Relaxed point defects in PbMg31Zn8O40 (I4/m)

Each is one defect in a periodic cell, named by the atoms that it adds and removes. Nearby atoms may have rearranged, and its site needn't be the most stable one. Unless it was free, the lattice is the bulk crystal's, which may come from another functional.

O in place of one Zn atom (Mg31O41PbZn7, charge -4), loosely relaxed in r2SCAN:
80
Lattice="-9.5186 0 0 0 -9.5186 0 -4.7593 -4.7593 8.4984" pbc="T T T"
Pb -9.471 -9.458 0.027
Mg -6.586 -8.56 0.001
O -8.364 -7.37 0.004
O -0.09 -4.752 0.002
Mg -8.565 -2.981 0.006
Mg -0.99 -6.586 0.068
Mg -1.954 -3.86 0.099
Mg -7.212 -5.744 0.335
O -5.555 -5.223 1.473
Zn -3.807 -5.933 1.944
O -2.818 -10.431 2.098
Mg -4.821 -9.472 2.116
O -6.749 -8.724 2.085
O -3.767 -7.802 2.128
O -10.4 -6.81 2.099
Mg -9.615 -4.824 2.126
O -1.615 -3.65 2.072
O -8.493 -2.811 2.111
Zn -3.764 -2.723 2.1
O -5.668 -1.873 2.147
Mg -7.556 -10.541 2.156
Mg -1.92 -8.526 2.155
Mg -8.479 -7.577 2.155
O -7.907 -5.683 2.243
Zn -6.665 -3.88 2.199
Mg -10.437 -1.889 2.18
O -9.521 -9.583 2.374
O -3.781 -4.379 2.898
Mg -11.703 -3.999 4.035
O -7.559 -10.521 4.244
O -4.787 -9.481 4.25
O -11.42 -8.611 4.241
Mg -6.637 -8.542 4.188
O -8.544 -7.647 4.237
Mg -10.502 -6.7 4.207
Mg -7.61 -5.761 4.196
Mg -8.6 -2.916 4.221
O -10.437 -11.407 4.25
Mg -5.649 -11.429 4.279
Mg -2.849 -10.428 4.268
Mg -9.488 -9.533 4.32
Mg -3.868 -7.619 4.252
Mg -4.873 -4.904 4.297
O -9.572 -4.793 4.265
O -6.66 -3.818 4.273
O -5.758 -6.708 4.383
O -2.803 -5.966 4.47
O -3.788 -2.59 4.473
Zn -10.571 -11.527 6.219
O -4.806 -4.761 6.226
O -8.524 -12.484 6.274
Zn -7.605 -10.512 6.338
O -12.405 -10.395 6.33
O -9.456 -9.498 6.302
Zn -11.487 -8.573 6.315
Zn -8.539 -7.613 6.329
Mg -9.573 -4.788 6.311
Mg -6.681 -3.799 6.343
Mg -3.732 -12.275 6.412
O -5.701 -11.45 6.45
Mg -4.756 -9.536 6.44
O -6.657 -8.607 6.367
O -3.914 -7.623 6.426
O -10.401 -6.675 6.364
Mg -5.764 -6.729 6.382
Mg -12.342 -5.808 6.387
O -7.612 -5.697 6.375
O -11.506 -3.94 6.368
O -10.396 -11.595 8.117
Mg -9.573 -9.54 8.278
O -11.468 -8.521 8.3
Mg -8.64 -12.406 8.402
O -6.865 -13.253 8.453
O -7.689 -10.477 8.467
O -8.588 -7.641 8.488
Mg -10.437 -6.751 8.48
O -5.838 -6.785 8.451
O -12.196 -5.863 8.477
Mg -7.666 -5.721 8.474
O -9.521 -4.82 8.476

O in place of one Pb atom (Mg31O41Zn8, charge -2), loosely relaxed in r2SCAN:
80
Lattice="-9.5186 0 0 0 -9.5186 0 -4.7593 -4.7593 8.4984" pbc="T T T"
O -8.442 -7.475 0.003
O -1.026 -2.095 0.006
O -2.262 -8.347 0.42
Mg -7.684 -10.454 2.047
Mg -8.578 -7.699 2.049
Mg -10.444 -1.847 2.045
O -2.824 -10.454 2.147
Mg -4.744 -9.512 2.099
O -6.682 -8.61 2.116
Zn -5.748 -6.681 2.143
Zn -2.815 -5.77 2.113
O -7.637 -5.71 2.14
Mg -9.511 -4.772 2.103
O -4.748 -4.755 2.103
Zn -6.669 -3.781 2.105
O -1.861 -3.833 2.145
O -8.596 -2.842 2.114
Zn -3.76 -2.838 2.115
O -5.698 -1.862 2.127
O -3.86 -7.625 2.189
O -10.404 -6.686 2.156
O -9.52 -9.529 2.308
Mg -1.82 -8.597 2.272
O -10.469 -11.445 4.248
Mg -5.687 -11.413 4.213
O -7.592 -10.494 4.233
O -4.752 -9.521 4.243
Mg -6.66 -8.574 4.248
O -8.55 -7.617 4.237
Mg -7.607 -5.736 4.224
O -2.814 -5.741 4.238
O -9.502 -4.756 4.248
Mg -4.716 -4.778 4.158
Mg -11.42 -3.822 4.241
O -6.667 -3.798 4.201
Mg -8.573 -2.851 4.229
O -3.785 -2.85 4.239
Mg -2.856 -10.497 4.268
Mg -9.483 -9.537 4.302
O -11.428 -8.564 4.277
Mg -3.829 -7.605 4.272
Mg -10.445 -6.656 4.267
O -5.728 -6.681 4.255
O -4.692 -4.798 6.112
Mg -6.58 -3.835 6.206
O -5.671 -11.439 6.339
O -12.408 -10.473 6.348
O -6.623 -8.582 6.346
O -7.602 -5.69 6.34
O -8.518 -12.431 6.367
Zn -10.517 -11.441 6.351
Zn -7.574 -10.5 6.365
O -9.508 -9.533 6.373
Mg -4.757 -9.53 6.384
Zn -11.434 -8.549 6.374
Zn -8.517 -7.6 6.363
O -3.836 -7.608 6.378
O -10.458 -6.632 6.353
Mg -12.42 -5.708 6.425
Mg -9.502 -4.766 6.383
O -11.422 -3.844 6.373
Mg -3.839 -12.479 6.45
Mg -5.676 -6.572 6.457
O -5.974 -13.677 8.008
O -9.52 -14.267 8.484
Mg -11.516 -13.377 8.495
Mg -8.709 -12.306 8.48
Mg -5.638 -11.554 8.495
O -10.468 -11.387 8.481
Mg -12.358 -10.447 8.492
O -7.634 -10.45 8.487
O -14.272 -9.551 8.493
Mg -9.514 -9.499 8.492
O -11.41 -8.585 8.489
Mg -6.663 -8.62 8.494
O -8.578 -7.616 8.487
Mg -13.365 -7.543 8.493
Mg -10.435 -6.664 8.492
O -12.243 -5.801 8.489
Mg -7.476 -5.664 8.491

O in place of one Pb atom (Mg31O41Zn8, charge -4), loosely relaxed in r2SCAN:
80
Lattice="-9.5186 0 0 0 -9.5186 0 -4.7593 -4.7593 8.4984" pbc="T T T"
O -4.834 -9.466 -0.001
Mg -6.745 -8.626 0.009
O -8.412 -7.511 0.043
Mg -4.013 -7.514 0.018
O -2.976 -5.631 0.012
O -9.48 -4.731 0.002
O -1.014 -2.085 0.047
Mg -5.638 -1.881 0.024
O -2.43 -8.232 0.595
Zn -2.767 -5.921 2.02
Mg -7.68 -10.457 2.056
Mg -4.735 -9.474 2.106
O -6.727 -8.63 2.139
Mg -8.557 -7.706 2.087
O -10.327 -6.73 2.149
Mg -9.529 -4.805 2.071
O -4.834 -4.702 2.057
Zn -6.688 -3.755 2.098
O -1.835 -3.817 2.125
O -8.587 -2.839 2.121
Zn -3.729 -2.822 2.06
Mg -10.46 -1.876 2.075
O -5.717 -1.828 2.134
O -2.818 -10.439 2.172
Zn -5.815 -6.661 2.157
O -7.648 -5.708 2.153
O -9.517 -9.549 2.319
Mg -1.814 -8.616 2.306
O -4.067 -7.559 2.327
O -2.671 -5.812 4.043
Mg -4.722 -4.761 4.013
O -3.803 -2.83 4.15
O -10.487 -11.457 4.241
Mg -5.684 -11.401 4.22
O -7.615 -10.503 4.239
Mg -10.397 -6.678 4.242
O -9.484 -4.752 4.248
Mg -11.47 -3.866 4.225
O -6.683 -3.777 4.225
Mg -8.611 -2.844 4.208
Mg -2.889 -10.509 4.287
Mg -9.487 -9.544 4.321
O -4.774 -9.517 4.282
O -11.423 -8.585 4.292
Mg -6.655 -8.553 4.297
O -8.547 -7.627 4.261
Mg -3.884 -7.536 4.325
O -5.8 -6.649 4.285
Mg -7.607 -5.723 4.257
O -4.263 -4.96 5.775
Mg -6.76 -3.714 6.216
O -5.7 -11.443 6.333
O -10.417 -6.632 6.348
O -7.646 -5.635 6.345
O -8.585 -12.389 6.358
Zn -10.583 -11.452 6.353
O -12.424 -10.467 6.355
Zn -7.599 -10.482 6.415
O -9.551 -9.542 6.372
Mg -4.785 -9.544 6.428
O -6.678 -8.651 6.377
Zn -11.441 -8.574 6.377
O -3.806 -7.618 6.394
Zn -8.448 -7.545 6.426
Mg -12.244 -5.79 6.425
Mg -9.505 -4.75 6.41
O -11.378 -3.853 6.378
Mg -3.989 -12.745 6.558
Mg -5.517 -6.159 6.621
O -5.635 -4.335 7.563
Mg -5.651 -12.038 8.484
O -10.522 -11.37 8.479
Mg -12.408 -10.456 8.476
Mg -9.56 -9.484 8.493
O -11.432 -8.574 8.485
Mg -6.669 -8.611 8.495
Mg -13.36 -7.562 8.49
O -8.62 -7.647 8.491
O -12.233 -5.815 8.489
Mg -7.174 -5.324 8.493

O in place of one Pb atom (Mg31O41Zn8, charge -3, atomic moments summing to 0.9 μB), loosely relaxed in r2SCAN:
80
Lattice="-9.5186 0 0 0 -9.5186 0 -4.7593 -4.7593 8.4984" pbc="T T T"
Mg -6.754 -8.625 0.005
O -8.415 -7.476 0.032
Mg -3.961 -7.538 0.031
O -2.928 -5.656 0.006
Mg -4.779 -4.733 -0.001
Mg -1.91 -3.866 0
Mg -8.604 -2.794 0.002
O -1.029 -2.112 0.041
Mg -5.666 -1.895 0.012
O -2.312 -8.333 0.373
Mg -7.689 -10.454 2.051
Mg -4.754 -9.5 2.104
O -6.704 -8.619 2.132
Mg -8.572 -7.702 2.069
O -10.384 -6.705 2.146
Zn -5.778 -6.676 2.148
Zn -2.803 -5.799 2.087
Mg -9.522 -4.788 2.087
O -4.784 -4.727 2.09
Zn -6.682 -3.769 2.114
O -1.859 -3.834 2.145
O -8.594 -2.843 2.126
Zn -3.752 -2.821 2.094
Mg -10.453 -1.856 2.064
O -5.714 -1.853 2.142
O -2.832 -10.444 2.151
Mg -1.852 -8.585 2.212
O -3.944 -7.597 2.247
O -7.641 -5.698 2.154
O -9.525 -9.534 2.307
Mg -4.721 -4.767 4.09
O -10.484 -11.446 4.24
Mg -5.69 -11.414 4.233
O -7.605 -10.493 4.246
Mg -10.434 -6.671 4.248
O -2.755 -5.767 4.163
Mg -7.604 -5.725 4.246
O -9.496 -4.756 4.247
Mg -11.436 -3.834 4.238
O -6.678 -3.787 4.244
Mg -8.593 -2.844 4.228
O -3.789 -2.834 4.206
Mg -2.871 -10.492 4.268
Mg -9.501 -9.533 4.3
O -4.768 -9.519 4.261
O -11.434 -8.57 4.263
Mg -6.663 -8.56 4.274
O -8.554 -7.615 4.25
Mg -3.848 -7.582 4.29
O -5.757 -6.668 4.263
O -4.467 -4.878 5.944
O -12.415 -10.478 6.348
O -10.448 -6.632 6.35
Mg -6.7 -3.756 6.28
O -8.569 -12.401 6.355
Zn -10.537 -11.447 6.36
O -5.689 -11.443 6.353
Zn -7.595 -10.48 6.397
O -9.536 -9.524 6.37
Mg -4.771 -9.534 6.409
Zn -11.443 -8.561 6.369
O -6.647 -8.601 6.364
Zn -8.494 -7.576 6.396
O -3.826 -7.617 6.39
Mg -12.329 -5.75 6.412
O -7.618 -5.657 6.355
Mg -9.512 -4.756 6.399
O -11.403 -3.846 6.375
Mg -3.883 -12.575 6.49
Mg -5.608 -6.397 6.542
O -5.568 -4.375 7.685
O -9.576 -14.252 8.495
Mg -5.648 -11.766 8.492
O -10.485 -11.377 8.489
Mg -12.375 -10.445 8.489
O -14.259 -9.535 8.497
O -11.422 -8.581 8.491
O -8.602 -7.622 8.493
O -12.243 -5.811 8.489
Mg -7.361 -5.515 8.497

O in place of one Pb atom (Mg31O41Zn8, charge +1, atomic moments summing to 0.9 μB), loosely relaxed in r2SCAN:
80
Lattice="-9.5186 0 0 0 -9.5186 0 -4.7593 -4.7593 8.4984" pbc="T T T"
O -5.713 -6.653 0.007
O -2.874 -5.746 0.009
Mg -4.759 -4.775 0.014
O -6.618 -3.819 0.004
Mg -8.457 -2.874 0.001
O -3.721 -2.834 0.016
Mg -2.916 -0.869 0.003
O -0.832 -1.646 0.125
O -9.681 -0.341 0.373
O -9.58 -9.635 1.829
Mg -8.518 -7.552 2.036
Mg -7.541 -10.533 2.079
O -2.815 -10.436 2.112
Mg -4.781 -9.512 2.124
O -6.724 -8.621 2.103
Mg -1.983 -8.518 2.076
O -3.836 -7.657 2.139
O -10.436 -6.715 2.1
Zn -5.725 -6.672 2.13
O -7.645 -5.684 2.131
Zn -2.854 -5.738 2.147
Mg -9.511 -4.759 2.108
O -4.741 -4.754 2.122
Zn -6.656 -3.813 2.15
O -1.853 -3.803 2.101
O -8.607 -2.81 2.109
Zn -3.803 -2.842 2.149
O -5.687 -1.878 2.136
Mg -10.533 -1.989 2.23
O -10.456 -11.391 4.229
O -7.652 -10.452 4.194
O -4.769 -9.509 4.249
O -11.377 -8.588 4.181
Mg -6.677 -8.568 4.231
O -8.583 -7.664 4.164
Mg -3.817 -7.61 4.244
Mg -10.46 -6.677 4.234
O -5.737 -6.673 4.233
Mg -7.615 -5.695 4.235
O -2.839 -5.738 4.247
O -9.52 -4.763 4.235
Mg -4.754 -4.746 4.211
Mg -5.691 -11.427 4.259
Mg -2.866 -10.462 4.266
Mg -11.438 -3.843 4.274
O -6.673 -3.783 4.254
Mg -8.557 -2.859 4.258
O -3.778 -2.843 4.259
Mg -9.512 -9.519 4.441
O -4.763 -4.763 6.23
Mg -5.684 -6.581 6.291
O -8.577 -12.412 6.356
Mg -3.829 -12.437 6.436
Zn -10.509 -11.458 6.386
O -5.698 -11.42 6.377
Zn -7.6 -10.529 6.367
O -12.392 -10.444 6.357
O -9.48 -9.512 6.426
Mg -4.758 -9.503 6.379
Zn -11.428 -8.545 6.359
O -6.604 -8.494 6.415
Zn -8.525 -7.587 6.366
O -3.838 -7.58 6.389
O -10.451 -6.655 6.357
Mg -12.43 -5.696 6.402
O -7.584 -5.687 6.388
Mg -9.532 -4.759 6.362
O -11.445 -3.845 6.374
Mg -6.606 -3.822 6.399
Mg -11.486 -13.34 8.491
O -6.827 -13.248 8.488
Mg -8.65 -12.342 8.484
O -13.263 -12.244 8.494
Mg -5.676 -11.493 8.492
Mg -12.347 -10.448 8.48
O -4.778 -9.437 8.496
Mg -6.735 -8.731 8.495
Mg -10.386 -6.704 8.486
O -12.215 -5.809 8.488
O -9.54 -4.763 8.493

Mg in place of one O atom (Mg32O39PbZn8, charge +2), loosely relaxed in r2SCAN:
80
Lattice="-9.5186 0 0 0 -9.5186 0 -4.7593 -4.7593 8.4984" pbc="T T T"
O -2.834 -5.713 0.04
Mg -4.751 -4.739 0.012
O -3.816 -2.871 0.008
Pb -9.535 -9.505 0.202
Mg -2.33 -8.507 1.895
Mg -8.193 -7.329 1.884
O -2.847 -10.437 2.077
Mg -4.841 -9.543 2.11
O -6.709 -8.629 2.082
O -3.947 -7.6 2.118
O -10.323 -6.909 2.082
Zn -5.667 -6.593 2.14
Zn -2.887 -5.665 2.131
O -7.574 -5.575 2.126
Mg -9.49 -4.738 2.099
O -4.744 -4.732 2.116
O -1.855 -3.875 2.136
Zn -6.638 -3.759 2.119
O -8.609 -2.836 2.117
Zn -3.808 -2.838 2.132
O -5.695 -1.891 2.14
Mg -7.539 -10.572 2.165
Mg -10.536 -2.022 2.155
Mg -9.814 -8.555 3.078
O -11.436 -8.528 4.124
Mg -2.853 -10.462 4.215
O -4.755 -9.525 4.222
Mg -6.666 -8.595 4.235
O -8.547 -7.601 4.16
Mg -3.858 -7.61 4.248
O -5.742 -6.689 4.243
O -2.852 -5.736 4.219
O -9.512 -4.797 4.222
Mg -4.769 -4.759 4.201
Mg -11.452 -3.843 4.25
Mg -8.519 -3.004 4.216
O -3.787 -2.855 4.245
O -10.51 -11.543 4.255
Mg -5.662 -11.459 4.264
O -7.524 -10.569 4.272
Mg -10.512 -6.548 4.323
Mg -7.582 -5.712 4.259
O -6.652 -3.823 4.27
Mg -9.331 -10.105 4.724
O -4.758 -4.794 6.199
O -8.607 -12.375 6.305
Mg -3.792 -12.403 6.348
O -12.366 -10.444 6.298
Mg -4.737 -9.516 6.345
O -6.638 -8.597 6.343
Zn -11.413 -8.543 6.343
O -10.475 -6.65 6.339
Zn -10.588 -11.555 6.444
O -5.641 -11.469 6.396
Zn -8.551 -7.632 6.356
O -3.835 -7.616 6.354
Mg -5.727 -6.676 6.354
Mg -12.412 -5.749 6.373
O -7.614 -5.709 6.358
Mg -9.515 -4.784 6.368
O -11.452 -3.895 6.369
Mg -6.653 -3.824 6.358
Zn -7.464 -10.531 6.462
O -9.499 -9.51 6.485
O -6.929 -13.226 8.426
Mg -8.674 -12.312 8.404
O -13.126 -12.156 8.423
Mg -12.299 -10.354 8.393
Mg -7.691 -5.761 8.444
Mg -11.371 -13.376 8.462
O -10.462 -11.398 8.494
Mg -5.677 -11.393 8.478
O -14.264 -9.532 8.495
O -11.401 -8.559 8.478
Mg -6.688 -8.614 8.489
Mg -13.315 -7.665 8.48
O -5.803 -6.831 8.493
Mg -10.436 -6.714 8.472
O -12.235 -5.835 8.497
O -9.542 -4.774 8.477

Mg in place of one O atom (Mg32O39PbZn8, charge +4), loosely relaxed in r2SCAN:
80
Lattice="-9.5186 0 0 0 -9.5186 0 -4.7593 -4.7593 8.4984" pbc="T T T"
O -6.677 -3.802 0.026
O -2.85 -5.739 0.068
Mg -4.799 -4.749 0.061
O -3.784 -2.844 0.063
Pb -9.512 -9.548 0.256
Mg -2.343 -8.241 1.755
Mg -8.406 -7.479 2.042
Mg -10.554 -2.136 2.031
Mg -7.401 -10.62 2.084
O -2.53 -10.208 2.076
Mg -4.817 -9.486 2.089
O -6.752 -8.657 2.05
O -4.022 -7.564 2.094
O -10.417 -6.915 2.071
Zn -5.774 -6.636 2.116
Mg -9.504 -4.781 2.099
O -4.796 -4.753 2.141
Zn -6.665 -3.811 2.109
Zn -3.844 -2.911 2.138
O -8.607 -2.804 2.062
O -5.59 -1.877 2.087
O -7.653 -5.689 2.156
Zn -2.95 -5.653 2.156
O -1.876 -3.88 2.152
Mg -10.282 -9.219 3.121
O -10.278 -11.051 4.021
O -8.779 -8.058 3.988
O -7.436 -10.59 4.123
Mg -5.622 -11.442 4.228
Mg -2.879 -10.398 4.234
O -4.757 -9.521 4.194
Mg -6.636 -8.63 4.168
O -11.604 -8.453 4.219
Mg -10.521 -6.707 4.237
O -9.523 -4.783 4.198
Mg -4.781 -4.78 4.226
Mg -11.462 -3.915 4.25
Mg -8.508 -2.873 4.162
O -3.723 -2.839 4.222
Mg -3.901 -7.599 4.251
O -5.808 -6.687 4.276
O -2.91 -5.722 4.253
Mg -7.579 -5.626 4.252
O -6.62 -3.81 4.261
Mg -8.956 -9.817 4.905
Mg -3.747 -12.363 6.342
O -8.599 -12.285 6.256
O -12.377 -10.465 6.311
Mg -4.729 -9.518 6.323
O -6.735 -8.652 6.305
Zn -11.439 -8.539 6.329
O -10.442 -6.643 6.32
O -7.636 -5.712 6.326
Mg -9.531 -4.766 6.321
O -11.412 -3.822 6.315
Mg -6.658 -3.798 6.321
O -5.603 -11.465 6.359
Zn -10.552 -11.416 6.406
O -3.882 -7.61 6.368
Mg -5.769 -6.715 6.351
Mg -12.373 -5.771 6.36
Zn -8.584 -7.594 6.457
O -4.756 -4.77 6.463
Zn -7.368 -10.603 6.569
O -9.576 -9.466 6.59
O -6.822 -13.21 8.332
Mg -8.717 -12.302 8.344
O -13.232 -12.27 8.44
Mg -12.335 -10.412 8.435
Mg -13.307 -7.693 8.445
O -5.8 -6.806 8.435
O -12.257 -5.786 8.444
Mg -11.37 -13.328 8.451
O -10.513 -11.408 8.481
Mg -5.639 -11.385 8.468
O -4.77 -9.541 8.487
Mg -6.709 -8.631 8.472
Mg -10.424 -6.706 8.454
Mg -7.669 -5.714 8.45
O -9.504 -4.739 8.459

Mg in place of one O atom (Mg32O39PbZn8, charge -2), loosely relaxed in r2SCAN:
80
Lattice="-9.5186 0 0 0 -9.5186 0 -4.7593 -4.7593 8.4984" pbc="T T T"
Mg -8.671 -2.678 0.032
Pb -9.518 -9.555 1.152
Mg -7.151 -10.325 1.732
Mg -1.504 -2.057 1.727
O -3.054 -10.474 2.102
Mg -4.699 -9.445 2.096
O -6.478 -8.5 2.096
Mg -2.036 -8.388 2.114
O -3.829 -7.569 2.146
Mg -8.444 -7.464 2.099
Zn -5.701 -6.63 2.105
O -10.487 -6.536 2.133
Zn -2.867 -5.695 2.092
Mg -9.54 -4.765 2.097
O -4.784 -4.762 2.127
O -1.954 -3.869 2.137
Zn -6.658 -3.808 2.126
Zn -3.917 -2.884 2.129
O -5.659 -1.903 2.141
O -7.595 -5.698 2.152
O -8.497 -3.117 2.312
Mg -9.073 -10.999 3.101
Mg -2.86 -10.449 4.211
O -4.765 -9.509 4.233
Mg -6.665 -8.615 4.212
O -11.537 -8.432 4.242
O -8.502 -7.518 4.237
Mg -10.517 -6.553 4.227
Mg -4.739 -4.765 4.249
O -10.517 -11.5 4.284
Mg -5.673 -11.445 4.265
O -7.563 -10.644 4.284
Mg -3.865 -7.567 4.278
O -5.715 -6.676 4.284
Mg -7.551 -5.74 4.264
O -2.872 -5.683 4.276
O -9.534 -4.801 4.288
O -6.576 -3.87 4.332
Mg -11.448 -3.799 4.256
O -3.801 -2.844 4.264
Mg -9.681 -9.09 4.403
Mg -8.403 -3.201 4.456
O -4.737 -4.756 6.246
Zn -10.507 -11.381 6.319
Zn -7.621 -10.543 6.332
O -12.397 -10.374 6.279
O -9.548 -9.466 6.343
O -6.669 -8.652 6.255
O -10.408 -6.661 6.273
O -7.603 -5.642 6.345
O -11.444 -3.825 6.337
O -8.617 -12.423 6.361
Mg -3.801 -12.396 6.397
O -5.647 -11.441 6.367
Mg -4.767 -9.513 6.368
Zn -11.518 -8.469 6.396
Zn -8.476 -7.566 6.377
O -3.88 -7.566 6.383
Mg -5.709 -6.599 6.383
Mg -12.44 -5.669 6.394
Mg -9.56 -4.771 6.398
Mg -6.527 -3.818 6.461
Mg -6.731 -8.721 8.342
O -6.023 -6.953 8.283
O -12.007 -5.837 8.295
Mg -11.488 -13.246 8.39
O -6.936 -13.115 8.389
Mg -8.657 -12.299 8.427
O -13.142 -12.053 8.36
O -10.447 -11.358 8.437
O -7.688 -10.445 8.446
Mg -12.35 -10.33 8.44
Mg -9.539 -9.513 8.439
Mg -10.339 -6.733 8.365
Mg -7.586 -5.541 8.407
O -9.512 -14.257 8.468
Mg -5.623 -11.531 8.495
O -4.775 -9.477 8.487
O -11.399 -8.563 8.486
O -8.612 -7.682 8.47

Mg in place of one O atom (Mg32O39PbZn8, charge +3, atomic moments summing to 0.6 μB), loosely relaxed in r2SCAN:
80
Lattice="-9.5186 0 0 0 -9.5186 0 -4.7593 -4.7593 8.4984" pbc="T T T"
O -6.681 -3.804 0.027
O -2.86 -5.712 0.057
Mg -4.797 -4.74 0.063
O -3.8 -2.838 0.05
Pb -9.537 -9.531 0.214
Mg -2.329 -8.257 1.788
Mg -10.538 -2.134 2.032
Mg -7.448 -10.594 2.101
O -2.586 -10.249 2.073
Mg -4.812 -9.494 2.085
O -6.724 -8.642 2.067
O -4.016 -7.565 2.094
Mg -8.408 -7.497 2.063
O -10.418 -6.873 2.074
Zn -5.777 -6.638 2.116
Zn -2.933 -5.655 2.144
Mg -9.508 -4.791 2.099
O -4.79 -4.745 2.135
Zn -6.669 -3.804 2.112
Zn -3.832 -2.879 2.128
O -8.604 -2.836 2.076
O -5.615 -1.872 2.096
O -7.653 -5.694 2.164
O -1.874 -3.876 2.152
Mg -10.217 -9.265 3.144
O -10.303 -11.091 4.089
O -8.746 -7.987 4.082
Mg -5.621 -11.451 4.225
O -7.428 -10.589 4.158
Mg -2.878 -10.409 4.23
O -4.75 -9.522 4.2
Mg -6.625 -8.623 4.182
O -11.586 -8.467 4.17
Mg -3.891 -7.595 4.239
Mg -10.514 -6.702 4.234
O -2.884 -5.729 4.227
Mg -7.583 -5.647 4.25
O -9.521 -4.781 4.206
Mg -4.777 -4.779 4.207
Mg -11.458 -3.901 4.242
O -6.639 -3.812 4.246
Mg -8.512 -2.88 4.174
O -3.72 -2.825 4.209
O -5.802 -6.7 4.266
Mg -8.944 -9.811 4.926
Mg -3.756 -12.387 6.341
O -8.6 -12.291 6.259
O -12.383 -10.461 6.309
Mg -4.728 -9.521 6.332
O -6.721 -8.66 6.309
Zn -11.442 -8.537 6.329
Mg -5.75 -6.697 6.348
O -10.466 -6.639 6.32
Mg -12.394 -5.752 6.347
O -7.631 -5.709 6.33
Mg -9.536 -4.764 6.326
O -4.749 -4.776 6.251
O -11.417 -3.824 6.315
Mg -6.635 -3.815 6.325
O -5.595 -11.474 6.365
Zn -10.553 -11.417 6.394
Zn -8.587 -7.587 6.432
O -3.867 -7.615 6.358
Zn -7.359 -10.624 6.568
O -9.592 -9.453 6.597
O -6.901 -13.167 8.347
Mg -8.718 -12.299 8.358
Mg -12.333 -10.41 8.442
Mg -13.315 -7.692 8.449
O -5.811 -6.857 8.444
Mg -7.671 -5.709 8.449
Mg -11.38 -13.326 8.456
O -13.197 -12.231 8.46
O -10.504 -11.399 8.479
Mg -5.636 -11.398 8.477
O -4.767 -9.548 8.485
Mg -6.713 -8.634 8.467
Mg -10.434 -6.701 8.46
O -12.245 -5.8 8.457
O -9.523 -4.744 8.456

Mg in place of one O atom (Mg32O39PbZn8, charge -1, atomic moments summing to 0.6 μB), loosely relaxed in r2SCAN:
80
Lattice="-9.5186 0 0 0 -9.5186 0 -4.7593 -4.7593 8.4984" pbc="T T T"
Mg -8.64 -2.767 0.023
Pb -9.503 -9.57 0.857
Mg -1.54 -2.096 1.628
Mg -7.174 -10.392 1.888
O -2.989 -10.42 2.085
Mg -4.696 -9.449 2.097
O -6.534 -8.531 2.102
Mg -2.01 -8.424 2.139
Mg -8.491 -7.479 2.101
O -10.466 -6.57 2.134
Zn -5.712 -6.643 2.12
Zn -2.86 -5.713 2.107
Mg -9.529 -4.752 2.108
O -4.784 -4.77 2.133
O -1.95 -3.878 2.142
Zn -6.648 -3.831 2.142
O -5.612 -1.894 2.146
O -3.826 -7.582 2.154
O -7.611 -5.699 2.157
Zn -3.903 -2.902 2.153
O -8.47 -3.042 2.258
Mg -9.219 -10.955 3.017
O -7.614 -10.586 4.148
Mg -2.85 -10.447 4.221
O -4.759 -9.507 4.23
Mg -6.654 -8.584 4.211
O -11.498 -8.455 4.241
O -8.517 -7.52 4.241
Mg -10.508 -6.555 4.24
Mg -4.733 -4.764 4.249
O -10.5 -11.468 4.322
Mg -5.662 -11.438 4.264
Mg -3.846 -7.567 4.278
O -5.717 -6.674 4.277
Mg -7.566 -5.722 4.258
O -2.863 -5.688 4.279
O -9.529 -4.772 4.271
Mg -11.442 -3.794 4.262
O -6.582 -3.841 4.317
O -3.785 -2.835 4.263
Mg -8.41 -3.132 4.423
Mg -9.639 -9.112 4.469
O -6.684 -8.681 6.237
O -4.736 -4.749 6.239
Zn -7.624 -10.538 6.304
O -12.393 -10.377 6.293
O -10.435 -6.642 6.306
O -7.621 -5.633 6.328
O -8.569 -12.405 6.36
Mg -3.793 -12.391 6.405
Zn -10.506 -11.388 6.353
O -5.663 -11.436 6.361
O -9.525 -9.469 6.383
Mg -4.76 -9.513 6.357
Zn -11.507 -8.479 6.403
O -3.87 -7.566 6.39
Zn -8.479 -7.55 6.394
Mg -5.704 -6.59 6.361
Mg -12.429 -5.67 6.42
Mg -9.558 -4.75 6.383
O -11.434 -3.824 6.355
Mg -6.541 -3.814 6.455
O -6.076 -6.964 8.229
Mg -6.741 -8.745 8.313
Mg -11.445 -13.251 8.426
O -6.905 -13.165 8.444
Mg -8.632 -12.301 8.449
O -13.135 -12.06 8.379
Mg -10.366 -6.723 8.403
O -12.053 -5.816 8.401
Mg -7.66 -5.578 8.374
O -9.523 -14.245 8.464
Mg -5.638 -11.482 8.492
O -10.434 -11.365 8.46
O -7.665 -10.468 8.461
Mg -12.339 -10.341 8.454
Mg -9.532 -9.514 8.467
O -4.777 -9.477 8.489
O -11.41 -8.559 8.496
O -8.622 -7.666 8.489
